Relaxed structures: Pnma LaFeO3(100) on F-43m ZnSe(110)

1 cell of LaFeO3(100) on 2 of ZnSe(110), with [001] along [001]; the film is strained by +2.1% and +2.0% in the plane and −1.6% along its normal. The learned potential PET-MAD placed the film on the substrate, for up to three pairs of terminations. DFT then relaxed up to 6 Å on each side of the interface, with the rest of the substrate held and the rest of the film rigid, and the same atoms of each slab alone.

The interface (14 Fe, 14 La, 42 O, 20 Se and 20 Zn atoms), relaxed in r2SCAN+rVV10:
110
Lattice="0 5.6447 0 -7.9828 0 0 0 0 51.2" pbc="T T F"
Se -3.995 4.357 6.571
Se -0.003 4.357 6.571
Zn -5.992 3.236 7.204
Zn -2 3.236 7.204
Zn -3.991 5.633 8.64
Zn 0.001 5.633 8.64
Se -5.988 1.408 8.741
Se -1.996 1.408 8.741
Zn -5.986 2.833 10.74
Zn -1.994 2.833 10.74
Se -3.991 4.252 10.696
Se 0 4.252 10.696
Zn -3.991 0 12.709
Zn 0 0 12.709
Se -5.987 1.411 12.709
Se -1.996 1.411 12.709
Zn -5.987 2.822 14.705
Zn -1.996 2.822 14.705
Se -3.991 4.234 14.705
Se 0 4.234 14.705
Zn -3.991 0 16.701
Zn 0 0 16.701
Se -5.987 1.411 16.701
Se -1.996 1.411 16.701
Zn -5.987 2.822 18.696
Zn -1.996 2.822 18.696
Se -3.991 4.234 18.696
Se 0 4.234 18.696
Zn -3.981 0.003 20.686
Zn -0.008 0.003 20.686
Se -5.986 1.398 20.68
Se -1.995 1.416 20.697
Zn -5.986 2.806 22.671
Zn -1.994 2.772 22.735
Se -3.984 4.21 22.665
Se -0.005 4.21 22.664
Zn -7.91 5.62 24.621
Zn -4.059 5.619 24.621
Se -1.993 1.396 24.75
Se -5.984 1.511 24.715
O -7.846 4.533 26.288
O -4.118 4.532 26.289
La -1.988 3.412 27.162
La -5.983 3.224 27.397
Fe -7.915 0.335 27.549
Fe -4.049 0.334 27.55
O -1.991 0.074 27.734
O -5.981 0.714 27.732
O -3.764 2.146 28.284
O -0.211 2.149 28.279
O -7.757 4.806 29.047
O -4.208 4.806 29.048
O -5.977 2.767 30.016
Fe -3.998 3.111 30.046
La -1.994 0.243 30.08
Fe -7.963 3.109 30.052
O -1.991 3.456 30.189
La -5.986 0.289 30.269
O -3.723 1.526 31.242
O -0.264 1.514 31.226
O -7.673 4.328 31.649
O -4.267 4.358 31.657
La -1.996 3.087 32.697
Fe -7.975 0.294 32.83
Fe -3.984 0.292 32.83
O -6.012 0.682 32.757
O -1.958 5.553 32.901
La -5.973 3.143 32.962
O -3.701 1.877 34
O -0.29 1.906 34.007
O -7.693 4.698 34.385
O -4.286 4.729 34.379
La -1.981 0.323 35.427
O -5.95 2.731 35.485
Fe -7.976 3.116 35.558
Fe -3.983 3.116 35.557
O -2.02 3.504 35.627
La -5.987 0.262 35.691
O -3.68 1.505 36.738
O -0.277 1.537 36.73
O -7.673 4.328 37.105
O -4.267 4.358 37.113
O -6.012 0.682 38.213
La -1.996 3.087 38.154
Fe -7.975 0.294 38.286
Fe -3.984 0.292 38.287
La -5.973 3.143 38.419
O -1.958 5.553 38.357
O -3.701 1.877 39.456
O -0.29 1.906 39.463
O -7.673 4.69 39.828
O -4.275 4.685 39.819
La -1.982 0.296 40.833
O -5.974 2.768 41.033
Fe -3.964 3.126 41.017
Fe -0.014 3.131 41.013
O -1.995 3.513 41.034
La -5.979 0.213 41.157
O -3.68 1.502 42.04
O -0.289 1.505 42.04
O -7.725 4.354 42.66
O -4.236 4.359 42.67
O -5.988 0.555 43.55
Fe -3.878 0.437 43.608
Fe -0.091 0.441 43.609
La -1.988 3.043 43.638
O -1.985 5.508 43.717
La -5.982 2.889 43.825
O -3.881 2.004 44.652
O -0.1 2.012 44.656

The strained slab of Pnma LaFeO3(100) alone (14 Fe, 14 La and 42 O atoms), relaxed in r2SCAN+rVV10:
70
Lattice="0 5.6447 0 -7.9828 0 0 0 0 32" pbc="T T F"
O -7.87 4.175 6.899
O -4.093 4.172 6.901
La -1.988 3.307 7.734
O -5.981 0.699 7.784
Fe -7.88 0.138 7.89
Fe -4.084 0.135 7.89
La -5.983 3.139 7.917
O -1.992 0.029 7.982
O -3.729 1.911 8.885
O -0.247 1.912 8.878
O -7.672 4.756 9.485
O -4.295 4.757 9.486
La -1.994 0.364 10.388
O -5.978 2.708 10.498
Fe -7.967 3.095 10.524
Fe -3.994 3.097 10.519
O -1.99 3.513 10.527
La -5.986 0.295 10.723
O -3.676 1.546 11.722
O -0.311 1.535 11.708
O -7.671 4.325 12.091
O -4.265 4.355 12.099
La -1.994 3.084 13.139
O -6.01 0.679 13.199
Fe -7.973 0.292 13.272
Fe -3.983 0.29 13.272
O -1.957 5.551 13.343
La -5.971 3.14 13.405
O -3.7 1.875 14.442
O -0.289 1.904 14.449
O -7.691 4.696 14.827
O -4.284 4.726 14.82
La -1.979 0.321 15.869
O -5.949 2.729 15.927
Fe -7.974 3.114 16
Fe -3.982 3.113 15.999
La -5.986 0.26 16.133
O -2.019 3.502 16.069
O -3.678 1.503 17.18
O -0.275 1.534 17.172
O -7.671 4.325 17.547
O -4.265 4.355 17.555
La -1.994 3.084 18.596
Fe -7.973 0.292 18.729
Fe -3.983 0.29 18.729
O -6.01 0.679 18.655
O -1.957 5.551 18.799
La -5.971 3.14 18.861
O -3.7 1.875 19.898
O -0.289 1.904 19.905
O -7.671 4.688 20.27
O -4.274 4.683 20.261
La -1.98 0.293 21.275
O -5.972 2.766 21.475
Fe -3.963 3.124 21.459
Fe -0.013 3.129 21.454
O -1.994 3.511 21.476
La -5.978 0.21 21.598
O -3.678 1.499 22.482
O -0.287 1.503 22.482
O -7.724 4.352 23.102
O -4.235 4.357 23.112
Fe -3.876 0.435 24.05
O -5.987 0.552 23.992
Fe -0.09 0.439 24.05
La -1.986 3.041 24.08
O -1.983 5.505 24.159
La -5.981 2.887 24.267
O -3.879 2.002 25.094
O -0.099 2.01 25.098

The interface (14 Fe, 14 La, 42 O, 20 Se and 20 Zn atoms), relaxed in r2SCAN+rVV10:
110
Lattice="0 5.6447 0 -7.9828 0 0 0 0 51.84" pbc="T T F"
Se -3.995 4.357 6.748
Se -0.003 4.357 6.748
Zn -5.992 3.236 7.381
Zn -2 3.236 7.381
Zn -3.991 5.633 8.817
Zn 0.001 5.633 8.817
Se -5.988 1.408 8.918
Se -1.996 1.408 8.918
Zn -5.986 2.833 10.917
Zn -1.994 2.833 10.917
Se -3.991 4.252 10.873
Se 0 4.252 10.873
Zn -3.991 0 12.886
Zn 0 0 12.886
Se -5.987 1.411 12.886
Se -1.996 1.411 12.886
Zn -5.987 2.822 14.882
Zn -1.996 2.822 14.882
Se -3.991 4.234 14.882
Se 0 4.234 14.882
Zn -3.991 0 16.878
Zn 0 0 16.878
Se -5.987 1.411 16.878
Se -1.996 1.411 16.878
Zn -5.987 2.822 18.874
Zn -1.996 2.822 18.874
Se -3.991 4.234 18.874
Se 0 4.234 18.874
Zn -3.974 0.082 20.817
Se -6.032 1.379 20.825
Se -1.938 1.401 20.871
Zn -0.006 5.539 20.953
Se -3.96 4.171 22.682
Zn -5.984 2.855 22.753
Zn -1.984 2.792 22.877
Se -0.003 4.253 23.08
Se -5.73 1.379 24.661
Zn -7.971 0.627 24.809
Zn -3.993 5.252 24.793
Se -2.239 1.395 24.904
O -4.025 4.073 26.348
O -7.805 1.276 26.856
La -5.598 2.406 27.541
La -1.587 2.476 27.826
Fe -3.653 5.125 27.81
O -1.633 4.851 27.94
Fe -7.689 5.398 27.916
O -5.661 0.047 28.022
O -7.351 3.549 28.703
O -3.336 1.078 28.999
O -4.006 3.766 29.059
O -7.957 0.785 29.475
O -1.654 2.866 30.42
La -5.675 5.266 30.389
Fe -7.652 2.45 30.463
Fe -3.658 2.464 30.455
O -5.658 2.055 30.567
La -1.735 5.284 30.588
O -7.383 4.048 31.603
O -3.969 4.037 31.673
O -7.947 1.206 32.017
O -3.37 1.236 32.009
La -5.676 2.477 33.057
O -1.71 4.882 33.117
Fe -7.665 5.271 33.19
Fe -3.672 5.27 33.19
O -5.639 0.01 33.261
La -1.671 2.421 33.322
O -7.382 3.686 34.36
O -3.971 3.658 34.367
O -7.966 0.835 34.738
O -3.39 0.866 34.745
O -1.648 2.832 35.845
La -5.661 5.24 35.787
Fe -7.664 2.448 35.917
Fe -3.673 2.448 35.917
O -5.701 2.06 35.986
La -1.685 5.301 36.051
O -3.957 4.027 37.09
O -7.36 4.059 37.098
O -7.947 1.206 37.473
O -3.37 1.236 37.465
La -5.676 2.477 38.514
O -1.71 4.882 38.573
Fe -7.665 5.271 38.647
Fe -3.672 5.27 38.646
O -5.639 0.01 38.717
La -1.671 2.421 38.779
O -7.382 3.686 39.816
O -3.971 3.658 39.823
O -3.337 0.908 40.066
O -0.042 0.86 40.216
Fe -3.73 2.389 41.333
Fe -7.659 2.484 41.291
La -5.547 5.206 41.3
O -5.79 1.973 41.397
O -1.64 2.78 41.431
La -1.7 5.315 41.531
O -7.41 4.061 42.438
O -3.479 0.923 42.545
O -4.057 3.706 42.64
O -7.965 1.096 43.321
La -5.735 2.497 43.998
La -1.773 2.645 44.134
Fe -7.481 5.103 44.067
O -5.587 5.508 44.105
Fe -3.722 0.112 44.221
O -2.075 4.933 44.194
O -3.71 1.765 45.118
O -7.614 3.583 45.065

The strained slab of Pnma LaFeO3(100) alone (14 Fe, 14 La and 42 O atoms), relaxed in r2SCAN+rVV10:
70
Lattice="0 5.6447 0 -7.9828 0 0 0 0 32" pbc="T T F"
O -3.708 3.304 6.846
O -7.734 1.418 6.916
La -5.6 2.314 7.848
Fe -3.661 4.942 7.806
La -1.617 2.469 7.899
O -1.652 4.954 7.876
Fe -7.716 5.456 7.883
O -5.568 5.543 7.885
O -7.377 3.662 8.85
O -3.352 1.101 9.094
O -3.921 3.943 9.361
O -7.926 0.792 9.51
La -5.708 5.225 10.449
O -5.661 2.042 10.525
Fe -7.681 2.461 10.549
O -1.652 2.873 10.495
Fe -3.648 2.456 10.567
La -1.781 5.305 10.613
O -7.35 4.01 11.715
O -4.04 3.978 11.841
O -7.957 1.2 12.1
O -3.38 1.23 12.092
La -5.685 2.47 13.14
O -1.719 4.875 13.199
O -5.648 0.004 13.344
Fe -7.674 5.265 13.273
Fe -3.682 5.263 13.273
La -1.68 2.415 13.405
O -7.391 3.68 14.443
O -3.98 3.651 14.45
O -7.976 0.829 14.821
O -3.4 0.859 14.828
O -1.657 2.826 15.928
La -5.671 5.234 15.87
Fe -7.673 2.442 16
Fe -3.683 2.441 16
O -5.71 2.053 16.069
La -1.694 5.295 16.133
O -3.967 4.02 17.173
O -7.37 4.052 17.181
O -3.38 1.23 17.548
O -7.957 1.2 17.556
La -5.685 2.47 18.596
O -1.719 4.875 18.656
Fe -7.674 5.265 18.729
Fe -3.682 5.263 18.729
O -5.648 0.004 18.8
La -1.68 2.415 18.861
O -7.391 3.68 19.899
O -3.98 3.651 19.906
O -3.347 0.901 20.148
O -0.052 0.854 20.299
Fe -3.739 2.383 21.416
Fe -7.669 2.478 21.373
La -5.556 5.199 21.383
O -5.799 1.966 21.48
O -1.649 2.773 21.514
La -1.71 5.308 21.614
O -7.42 4.055 22.521
O -3.488 0.916 22.628
O -4.066 3.699 22.723
O -7.975 1.089 23.403
La -5.744 2.49 24.081
La -1.782 2.639 24.216
Fe -7.491 5.097 24.15
O -5.596 5.502 24.188
Fe -3.732 0.105 24.304
O -2.084 4.927 24.277
O -7.624 3.577 25.148
O -3.72 1.758 25.201
